Relaxed surfaces of MgRh3 (Imm2)

Miller indices refer to the conventional cell with roughly a = 2.7 Å, b = 8.7 Å, c = 4.7 Å. A slab's termination, or an adsorbate's site, needn't be the most stable one. Unless it was free, the lattice is the bulk crystal's, which may come from another functional.

A (101) slab (7 Mg and 21 Rh atoms), relaxed in PBEsol with the first 12 atoms held:
28
Lattice="5.1218 0 0 -2.2353 4.6083 0 0 0 29.2877" pbc="T T F"
Mg 1.456 2.325 11.894
Rh 2.872 4.585 11.924
Rh 2.553 0.061 12.67
Rh -1.059 2.323 12.67
Rh 0.714 1.14 14.286
Mg 2.185 3.488 14.256
Rh 3.281 1.224 15.032
Rh -0.331 3.486 15.032
Mg 0.027 0.042 16.617
Rh 1.442 2.303 16.647
Rh 2.633 0.041 17.394
Rh -1.112 2.387 17.394
Mg 2.877 4.593 6.89
Rh 1.435 2.291 7.352
Rh 2.624 0.039 7.994
Rh -1.11 2.378 7.994
Mg 0.691 1.103 9.5
Rh 2.14 3.417 9.59
Rh 3.333 1.178 10.318
Rh -0.394 3.513 10.318
Rh 2.154 3.44 19.018
Mg 0.765 1.222 19.082
Rh 3.349 1.201 19.703
Rh -0.381 3.538 19.703
Rh 2.861 4.567 21.344
Mg 1.458 2.328 21.848
Rh 2.573 0.037 21.898
Rh -1.09 2.332 21.898

A (010) slab (4 Mg and 12 Rh atoms), relaxed in PBEsol with the first 8 atoms held:
16
Lattice="2.7315 0 0 0 4.7018 0 0 0 29.5714" pbc="T T F"
Rh 1.366 3.898 11.511
Rh 0 1.547 11.589
Mg 0 0.001 13.72
Rh 1.366 2.412 13.72
Rh 0 1.547 15.851
Rh 1.366 3.898 15.93
Rh 0 0.061 18.061
Mg 1.366 2.352 18.061
Rh 0 1.517 7.223
Rh 1.366 3.917 7.3
Rh 0 0.055 9.399
Mg 1.366 2.349 9.358
Rh 1.366 3.959 20.192
Rh 0 1.557 20.27
Rh 1.366 2.52 22.308
Mg 0 0.124 22.575

A (121) slab (7 Mg and 21 Rh atoms), relaxed in PBEsol with the first 12 atoms held:
28
Lattice="5.1218 0 0 1.4297 5.2463 0 0 0 27.1881" pbc="T T F"
Rh 2.526 3.561 11.319
Rh 1.877 0.92 11.357
Mg 4.393 1.62 11.693
Rh 5.08 4.197 11.72
Rh 1.149 2.541 13.431
Rh 1.797 5.182 13.394
Rh 2.922 0.571 13.794
Mg 3.665 3.24 13.768
Rh 4.761 1.556 15.468
Rh 5.543 4.161 15.506
Mg 2.936 4.861 15.843
Rh 2.194 2.192 15.869
Mg 2.33 3.653 7.069
Rh 3.906 0.385 7.263
Rh 4.87 3.012 7.36
Rh 1.394 1.051 7.613
Rh 3.227 1.997 9.251
Rh 4.025 4.575 9.287
Mg 1.443 5.175 9.52
Rh 5.795 2.574 9.684
Rh 4.057 3.171 17.539
Rh 3.397 0.537 17.553
Mg 0.788 1.276 17.969
Rh 1.481 3.81 17.955
Rh 2.79 2.112 19.554
Rh 3.362 4.749 19.568
Rh 4.468 0.162 19.888
Mg 5.31 2.847 20.307

A (001) slab (7 Mg and 21 Rh atoms), relaxed in PBEsol with the first 12 atoms held:
28
Lattice="2.7315 0 0 0 8.6812 0 0 0 29.3101" pbc="T T F"
Rh 0 2.131 11.872
Rh 0 6.55 11.872
Rh 1.366 0 12.737
Mg 1.366 4.341 12.677
Rh 1.366 2.21 14.223
Rh 1.366 6.472 14.223
Mg 0 0 15.028
Rh 0 4.341 15.087
Rh 0 2.131 16.574
Rh 0 6.55 16.574
Rh 1.366 0 17.438
Mg 1.366 4.341 17.379
Rh 0 2.053 7.325
Rh 0 6.628 7.325
Mg 1.366 4.341 7.751
Rh 1.366 0 8.011
Rh 1.366 2.244 9.552
Rh 1.366 6.438 9.552
Mg 0 0 10.299
Rh 0 4.341 10.372
Rh 1.366 2.213 18.922
Rh 1.366 6.468 18.922
Mg 0 0 19.705
Rh 0 4.341 19.77
Rh 0 2.124 21.252
Rh 0 6.557 21.252
Rh 1.366 0 21.984
Mg 1.366 4.341 22.068
